Relaxed crystal structures

GdTiO3 (Pnma), relaxed in HSE06:
{"group": "Pnma", "cell": {"a": 5.731, "b": 7.642, "c": 5.384}, "sites": [["Gd", "4c", 0.0726, 0.25, 0.4781], ["Ti", "4a", 0, 0, 0], ["O", "4c", 0.4646, 0.25, 0.6145], ["O", "8d", 0.1924, 0.5548, 0.6944]]}

CaGd15Ti15SiO48 (P1), relaxed in r2SCAN+U:
{"group": "P1", "cell": {"a": 9.549, "b": 9.534, "c": 10.751, "alpha": 89.91, "beta": 90, "gamma": 106.54}, "sites": [["Si", "1a", -0.0026, -0.0026, -0.0006], ["Ca", "1a", 0.6594, 0.911, 0.0099], ["Ti", "1a", 0.5007, 0.5014, 0.0008], ["Ti", "1a", -0.0001, 0.0001, 0.4995], ["Ti", "1a", 0.5003, 0.4997, 0.4997], ["Ti", "1a", 0.248, 0.2464, 0.2491], ["Ti", "1a", 0.7511, 0.75, 0.2458], ["Ti", "1a", 0.2484, 0.2501, 0.752], ["Ti", "1a", 0.7517, 0.7554, 0.7521], ["Ti", "1a", 0.7514, 0.2473, 0.0024], ["Ti", "1a", 0.2488, 0.7493, -0.0011], ["Ti", "1a", 0.7509, 0.2507, 0.5001], ["Ti", "1a", 0.249, 0.7491, 0.4994], ["Ti", "1a", -0.001, 0.5005, 0.25], ["Ti", "1a", 0.4993, 0.0003, 0.2484], ["Ti", "1a", 0.0007, 0.4982, 0.7505], ["Ti", "1a", 0.5024, -0.0006, 0.7508], ["Gd", "1a", 0.9086, 0.157, 0.2354], ["Gd", "1a", 0.4136, 0.664, 0.2376], ["Gd", "1a", 0.9093, 0.1569, 0.7463], ["Gd", "1a", 0.413, 0.6613, 0.7386], ["Gd", "1a", 0.0912, 0.8398, 0.7625], ["Gd", "1a", 0.5882, 0.3379, 0.7632], ["Gd", "1a", 0.0894, 0.8412, 0.2545], ["Gd", "1a", 0.5891, 0.3394, 0.2604], ["Gd", "1a", 0.1609, 0.4069, 0.0119], ["Gd", "1a", 0.1609, 0.4091, 0.509], ["Gd", "1a", 0.6612, 0.9116, 0.5092], ["Gd", "1a", 0.8387, 0.5924, 0.9883], ["Gd", "1a", 0.3389, 0.0867, 0.9888], ["Gd", "1a", 0.8388, 0.5912, 0.4914], ["Gd", "1a", 0.3383, 0.0875, 0.4908], ["O", "1a", 0.1065, 0.3527, 0.303], ["O", "1a", 0.6112, 0.8611, 0.3048], ["O", "1a", 0.107, 0.3547, 0.8094], ["O", "1a", 0.6124, 0.8588, 0.8031], ["O", "1a", 0.8921, 0.6457, 0.6985], ["O", "1a", 0.3879, 0.1391, 0.6967], ["O", "1a", 0.8945, 0.6428, 0.1897], ["O", "1a", 0.3885, 0.1436, 0.192], ["O", "1a", 0.874, 0.0985, 0.9539], ["O", "1a", 0.3568, 0.6061, 0.9421], ["O", "1a", 0.8578, 0.1087, 0.4404], ["O", "1a", 0.3577, 0.6063, 0.4416], ["O", "1a", 0.1287, 0.9001, 0.0459], ["O", "1a", 0.6431, 0.3938, 0.0566], ["O", "1a", 0.1412, 0.8906, 0.5584], ["O", "1a", 0.6421, 0.393, 0.5588], ["O", "1a", 0.8186, 0.3769, 0.3482], ["O", "1a", 0.3183, 0.8733, 0.3473], ["O", "1a", 0.8202, 0.3674, 0.8486], ["O", "1a", 0.3201, 0.872, 0.8472], ["O", "1a", 0.1815, 0.6247, 0.6531], ["O", "1a", 0.6818, 0.1265, 0.6528], ["O", "1a", 0.1804, 0.6308, 0.1521], ["O", "1a", 0.6801, 0.1322, 0.1551], ["O", "1a", 0.0687, 0.6207, 0.9032], ["O", "1a", 0.5719, 0.1252, 0.9011], ["O", "1a", 0.0684, 0.6211, 0.4029], ["O", "1a", 0.5673, 0.124, 0.4029], ["O", "1a", 0.9319, 0.3758, 0.0977], ["O", "1a", 0.423, 0.8797, 0.0988], ["O", "1a", 0.9315, 0.3784, 0.5978], ["O", "1a", 0.4314, 0.8768, 0.5963], ["O", "1a", 0.1119, 0.0629, 0.8616], ["O", "1a", 0.626, 0.57, 0.8469], ["O", "1a", 0.1241, 0.0672, 0.3475], ["O", "1a", 0.6254, 0.571, 0.3464], ["O", "1a", 0.8941, 0.9357, 0.1394], ["O", "1a", 0.3734, 0.4309, 0.1533], ["O", "1a", 0.8774, 0.9324, 0.6521], ["O", "1a", 0.3747, 0.4293, 0.6543], ["O", "1a", 0.892, 0.8358, 0.9107], ["O", "1a", 0.3725, 0.3178, 0.9055], ["O", "1a", 0.8765, 0.8202, 0.3979], ["O", "1a", 0.3721, 0.3178, 0.4035], ["O", "1a", 0.1144, 0.1638, 0.088], ["O", "1a", 0.6281, 0.6798, 0.0972], ["O", "1a", 0.1232, 0.1792, 0.6001], ["O", "1a", 0.6282, 0.6817, 0.5961]]}

NaGd15Ti15PO48 (P1), relaxed in r2SCAN+U:
{"group": "P1", "cell": {"a": 9.547, "b": 9.555, "c": 10.745, "alpha": 89.43, "beta": 89.73, "gamma": 106.13}, "sites": [["P", "1a", -0.0228, -0.0331, -0.0136], ["Na", "1a", 0.6394, 0.9016, 0.0055], ["Ti", "1a", 0.5021, 0.5024, 0.0016], ["Ti", "1a", -0.0003, 0.0016, 0.497], ["Ti", "1a", 0.5011, 0.5001, 0.5002], ["Ti", "1a", 0.2546, 0.2553, 0.2522], ["Ti", "1a", 0.748, 0.7471, 0.2415], ["Ti", "1a", 0.2492, 0.2527, 0.7507], ["Ti", "1a", 0.7472, 0.752, 0.7499], ["Ti", "1a", 0.7465, 0.2353, 0.0052], ["Ti", "1a", 0.2489, 0.7505, -0.0031], ["Ti", "1a", 0.7512, 0.2509, 0.4994], ["Ti", "1a", 0.2501, 0.7491, 0.4983], ["Ti", "1a", 0.0003, 0.5003, 0.2511], ["Ti", "1a", 0.5023, 0.0012, 0.2465], ["Ti", "1a", -0.0017, 0.4943, 0.7515], ["Ti", "1a", 0.5018, -0.0013, 0.7535], ["Gd", "1a", 0.922, 0.1588, 0.2309], ["Gd", "1a", 0.4127, 0.6684, 0.2368], ["Gd", "1a", 0.9072, 0.1539, 0.743], ["Gd", "1a", 0.4137, 0.6632, 0.738], ["Gd", "1a", 0.0925, 0.8323, 0.7551], ["Gd", "1a", 0.5873, 0.3348, 0.765], ["Gd", "1a", 0.0913, 0.8399, 0.2565], ["Gd", "1a", 0.5925, 0.3403, 0.2611], ["Gd", "1a", 0.1648, 0.4121, 0.0109], ["Gd", "1a", 0.1608, 0.4104, 0.5114], ["Gd", "1a", 0.6603, 0.913, 0.507], ["Gd", "1a", 0.8365, 0.5768, 0.9915], ["Gd", "1a", 0.3339, 0.0911, 0.9963], ["Gd", "1a", 0.8385, 0.5917, 0.4902], ["Gd", "1a", 0.3404, 0.0856, 0.4904], ["O", "1a", 0.1059, 0.3589, 0.3094], ["O", "1a", 0.6081, 0.8597, 0.3047], ["O", "1a", 0.104, 0.3487, 0.81], ["O", "1a", 0.6132, 0.8582, 0.7971], ["O", "1a", 0.8914, 0.6433, 0.6991], ["O", "1a", 0.3836, 0.1383, 0.698], ["O", "1a", 0.8981, 0.6413, 0.1884], ["O", "1a", 0.3978, 0.1478, 0.1947], ["O", "1a", 0.8774, 0.0791, 0.9547], ["O", "1a", 0.36, 0.6101, 0.942], ["O", "1a", 0.8581, 0.1088, 0.4376], ["O", "1a", 0.3579, 0.6063, 0.4421], ["O", "1a", 0.1186, 0.9016, 0.0411], ["O", "1a", 0.6423, 0.3878, 0.0553], ["O", "1a", 0.1408, 0.8907, 0.5551], ["O", "1a", 0.6422, 0.3935, 0.5602], ["O", "1a", 0.8195, 0.3812, 0.3506], ["O", "1a", 0.3195, 0.8736, 0.3474], ["O", "1a", 0.8196, 0.3582, 0.8504], ["O", "1a", 0.3173, 0.8717, 0.8457], ["O", "1a", 0.1798, 0.6268, 0.655], ["O", "1a", 0.6805, 0.1257, 0.6526], ["O", "1a", 0.1802, 0.6311, 0.1507], ["O", "1a", 0.6876, 0.1339, 0.1604], ["O", "1a", 0.0684, 0.6161, 0.9029], ["O", "1a", 0.5665, 0.1258, 0.9015], ["O", "1a", 0.0694, 0.6255, 0.4037], ["O", "1a", 0.5693, 0.124, 0.405], ["O", "1a", 0.9321, 0.3714, 0.0966], ["O", "1a", 0.4097, 0.8825, 0.1007], ["O", "1a", 0.9303, 0.3776, 0.599], ["O", "1a", 0.4302, 0.8784, 0.5963], ["O", "1a", 0.0964, 0.0486, 0.8683], ["O", "1a", 0.6264, 0.5661, 0.8465], ["O", "1a", 0.1262, 0.0696, 0.3455], ["O", "1a", 0.6281, 0.5725, 0.348], ["O", "1a", 0.9064, 0.9362, 0.1294], ["O", "1a", 0.381, 0.4374, 0.1566], ["O", "1a", 0.8777, 0.9297, 0.6511], ["O", "1a", 0.3734, 0.4301, 0.6562], ["O", "1a", 0.8917, 0.8237, 0.9118], ["O", "1a", 0.3722, 0.3199, 0.9053], ["O", "1a", 0.8787, 0.8224, 0.3903], ["O", "1a", 0.3723, 0.3182, 0.4081], ["O", "1a", 0.1419, 0.1922, 0.1012], ["O", "1a", 0.6303, 0.6753, 0.0989], ["O", "1a", 0.1186, 0.1777, 0.6016], ["O", "1a", 0.6289, 0.6816, 0.5938]]}

GdTiO3 (Pnma), relaxed in r2SCAN+U:
{"group": "Pnma", "cell": {"a": 5.746, "b": 7.658, "c": 5.39}, "sites": [["Gd", "4c", 0.0733, 0.25, 0.4778], ["Ti", "4a", 0, 0, 0], ["O", "4c", 0.4643, 0.25, 0.6157], ["O", "8d", 0.1921, 0.5551, 0.6933]]}

Gd15MgTi15SiO48 (P1), relaxed in r2SCAN+U:
{"group": "P1", "cell": {"a": 9.533, "b": 9.525, "c": 10.731, "alpha": 89.87, "beta": 89.93, "gamma": 106.72}, "sites": [["Si", "1a", -0.0075, -0.0081, 0.0004], ["Mg", "1a", 0.6483, 0.8973, 0.0015], ["Ti", "1a", 0.5022, 0.5039, 0.0003], ["Ti", "1a", 0.0001, 0.0006, 0.5], ["Ti", "1a", 0.5002, 0.5006, 0.4991], ["Ti", "1a", 0.2481, 0.2467, 0.2488], ["Ti", "1a", 0.7527, 0.7533, 0.2429], ["Ti", "1a", 0.2466, 0.2498, 0.7523], ["Ti", "1a", 0.7508, 0.7555, 0.7547], ["Ti", "1a", 0.7476, 0.2435, 0.0037], ["Ti", "1a", 0.2512, 0.7509, -0.0013], ["Ti", "1a", 0.7515, 0.2507, 0.5003], ["Ti", "1a", 0.2503, 0.749, 0.4988], ["Ti", "1a", -0.001, 0.5005, 0.2497], ["Ti", "1a", 0.5019, 0.0011, 0.2456], ["Ti", "1a", 0.0004, 0.497, 0.7509], ["Ti", "1a", 0.5032, -0.0014, 0.753], ["Gd", "1a", 0.9087, 0.1557, 0.2341], ["Gd", "1a", 0.4181, 0.6671, 0.237], ["Gd", "1a", 0.9063, 0.1539, 0.751], ["Gd", "1a", 0.4127, 0.6607, 0.7388], ["Gd", "1a", 0.0909, 0.8396, 0.7621], ["Gd", "1a", 0.5875, 0.3377, 0.7625], ["Gd", "1a", 0.0892, 0.8409, 0.2553], ["Gd", "1a", 0.589, 0.3393, 0.2607], ["Gd", "1a", 0.1623, 0.4085, 0.0129], ["Gd", "1a", 0.16, 0.4084, 0.509], ["Gd", "1a", 0.6626, 0.9122, 0.5079], ["Gd", "1a", 0.8401, 0.5908, 0.9876], ["Gd", "1a", 0.3373, 0.0883, 0.9878], ["Gd", "1a", 0.8394, 0.5921, 0.4916], ["Gd", "1a", 0.3392, 0.0881, 0.4915], ["O", "1a", 0.1066, 0.3529, 0.3021], ["O", "1a", 0.6159, 0.8642, 0.3041], ["O", "1a", 0.1043, 0.3526, 0.8114], ["O", "1a", 0.6126, 0.8582, 0.8171], ["O", "1a", 0.8918, 0.6452, 0.6992], ["O", "1a", 0.3866, 0.1382, 0.6977], ["O", "1a", 0.8928, 0.6416, 0.19], ["O", "1a", 0.3869, 0.1422, 0.1913], ["O", "1a", 0.856, 0.08, 0.9581], ["O", "1a", 0.3574, 0.6063, 0.9419], ["O", "1a", 0.8594, 0.1102, 0.4404], ["O", "1a", 0.3585, 0.607, 0.4412], ["O", "1a", 0.1309, 0.9001, 0.0467], ["O", "1a", 0.6423, 0.3969, 0.0574], ["O", "1a", 0.1419, 0.8896, 0.5572], ["O", "1a", 0.6412, 0.3931, 0.5575], ["O", "1a", 0.8191, 0.3783, 0.3491], ["O", "1a", 0.3215, 0.873, 0.3448], ["O", "1a", 0.8195, 0.3644, 0.8499], ["O", "1a", 0.3189, 0.8726, 0.8465], ["O", "1a", 0.1814, 0.6235, 0.6528], ["O", "1a", 0.6815, 0.1253, 0.6531], ["O", "1a", 0.1834, 0.6345, 0.1527], ["O", "1a", 0.6806, 0.1383, 0.1584], ["O", "1a", 0.0712, 0.6205, 0.9031], ["O", "1a", 0.5694, 0.1282, 0.9002], ["O", "1a", 0.0689, 0.6213, 0.4029], ["O", "1a", 0.567, 0.1228, 0.403], ["O", "1a", 0.932, 0.3756, 0.0968], ["O", "1a", 0.4403, 0.8841, 0.09], ["O", "1a", 0.9307, 0.378, 0.5986], ["O", "1a", 0.4333, 0.8756, 0.5988], ["O", "1a", 0.1058, 0.0626, 0.8621], ["O", "1a", 0.6264, 0.5684, 0.8454], ["O", "1a", 0.1253, 0.0675, 0.3484], ["O", "1a", 0.6244, 0.5729, 0.3437], ["O", "1a", 0.8987, 0.933, 0.1434], ["O", "1a", 0.3752, 0.4332, 0.1543], ["O", "1a", 0.8766, 0.9321, 0.653], ["O", "1a", 0.3736, 0.4288, 0.654], ["O", "1a", 0.8952, 0.831, 0.9111], ["O", "1a", 0.3713, 0.3194, 0.9057], ["O", "1a", 0.8765, 0.8201, 0.399], ["O", "1a", 0.3722, 0.3177, 0.4036], ["O", "1a", 0.111, 0.1643, 0.0869], ["O", "1a", 0.6331, 0.6954, 0.0873], ["O", "1a", 0.1223, 0.1786, 0.6012], ["O", "1a", 0.6272, 0.6831, 0.5986]]}

Gd16Ti15O45(BO3) (P1), relaxed in r2SCAN+U:
{"group": "P1", "cell": {"a": 9.54, "b": 9.632, "c": 12.176, "alpha": 73.51, "beta": 73.52, "gamma": 105.98}, "sites": [["B", "1a", 0.9464, 0.8653, 0.0328], ["Ti", "1a", 0.4987, 0.4988, 0.0012], ["Ti", "1a", 0.5051, 0.0015, 0.4964], ["Ti", "1a", 0.0001, 0.4966, 0.5059], ["Ti", "1a", 0.2509, 0.2513, 0.5008], ["Ti", "1a", 0.7521, 0.7553, 0.4971], ["Ti", "1a", 0.1276, 0.1269, 0.2512], ["Ti", "1a", 0.8719, 0.8728, 0.7516], ["Ti", "1a", 0.6243, 0.6169, 0.2483], ["Ti", "1a", 0.3788, 0.3794, 0.7435], ["Ti", "1a", 0.7432, 0.2422, -0.0006], ["Ti", "1a", 0.2472, 0.7462, -0.0009], ["Ti", "1a", 0.8744, 0.3721, 0.2508], ["Ti", "1a", 0.1271, 0.625, 0.7486], ["Ti", "1a", 0.3733, 0.8755, 0.2489], ["Ti", "1a", 0.622, 0.1254, 0.7534], ["Gd", "1a", 0.8118, 0.0472, 0.2226], ["Gd", "1a", 0.2106, 0.9672, 0.7593], ["Gd", "1a", 0.292, 0.5421, 0.2406], ["Gd", "1a", 0.7066, 0.4568, 0.7604], ["Gd", "1a", 0.541, 0.7925, 0.7386], ["Gd", "1a", 0.4555, 0.2038, 0.2622], ["Gd", "1a", 0.0391, 0.2762, 0.7548], ["Gd", "1a", 0.9579, 0.6973, 0.2711], ["Gd", "1a", 0.1594, 0.4074, 0.0073], ["Gd", "1a", 0.8426, 0.5753, 0.9869], ["Gd", "1a", 0.648, 0.9066, 0.0141], ["Gd", "1a", 0.3157, 0.0978, 0.9867], ["Gd", "1a", 0.9067, 0.156, 0.5128], ["Gd", "1a", 0.094, 0.8414, 0.4929], ["Gd", "1a", 0.4091, 0.6612, 0.507], ["Gd", "1a", 0.5943, 0.3455, 0.4874], ["O", "1a", 0.9493, 0.2028, 0.3095], ["O", "1a", 0.0419, 0.7977, 0.7001], ["O", "1a", 0.4591, 0.7064, 0.3025], ["O", "1a", 0.5523, 0.3028, 0.6876], ["O", "1a", 0.7052, 0.9494, 0.8105], ["O", "1a", 0.297, 0.0444, 0.1912], ["O", "1a", 0.2062, 0.4548, 0.8043], ["O", "1a", 0.8013, 0.5448, 0.1896], ["O", "1a", 0.8676, 0.1333, 0.9451], ["O", "1a", 0.0825, 0.8589, 0.0507], ["O", "1a", 0.3882, 0.6366, 0.9421], ["O", "1a", 0.611, 0.3594, 0.0582], ["O", "1a", 0.643, 0.8923, 0.4325], ["O", "1a", 0.3656, 0.1166, 0.5559], ["O", "1a", 0.1356, 0.3839, 0.4443], ["O", "1a", 0.8656, 0.6157, 0.5568], ["O", "1a", 0.6445, 0.2045, 0.347], ["O", "1a", 0.3572, 0.8027, 0.6501], ["O", "1a", 0.1466, 0.696, 0.3504], ["O", "1a", 0.8538, 0.2971, 0.6581], ["O", "1a", 0.3882, 0.9458, 0.8505], ["O", "1a", 0.6041, 0.042, 0.1575], ["O", "1a", 0.895, 0.4493, 0.8451], ["O", "1a", 0.1049, 0.5534, 0.1527], ["O", "1a", 0.1173, 0.6657, 0.9035], ["O", "1a", 0.8828, 0.3255, 0.0946], ["O", "1a", 0.5998, 0.1643, 0.9071], ["O", "1a", 0.3714, 0.8204, 0.1003], ["O", "1a", 0.8684, 0.422, 0.4053], ["O", "1a", 0.1356, 0.5868, 0.5947], ["O", "1a", 0.3667, 0.9224, 0.4038], ["O", "1a", 0.6323, 0.0765, 0.6003], ["O", "1a", 0.2148, 0.1582, 0.8302], ["O", "1a", 0.8207, 0.8516, 0.1337], ["O", "1a", 0.7021, 0.6427, 0.8474], ["O", "1a", 0.3011, 0.3564, 0.1559], ["O", "1a", 0.9554, 0.8951, 0.3446], ["O", "1a", 0.0491, 0.1014, 0.6581], ["O", "1a", 0.4508, 0.3963, 0.3438], ["O", "1a", 0.553, 0.6118, 0.6485], ["O", "1a", 0.9234, 0.8568, 0.9272], ["O", "1a", 0.0907, 0.1457, 0.0996], ["O", "1a", 0.4204, 0.3694, 0.9018], ["O", "1a", 0.5791, 0.6323, 0.0958], ["O", "1a", 0.6811, 0.6224, 0.3957], ["O", "1a", 0.3398, 0.3926, 0.5865], ["O", "1a", 0.1686, 0.1138, 0.4072], ["O", "1a", 0.8272, 0.8834, 0.5979]]}
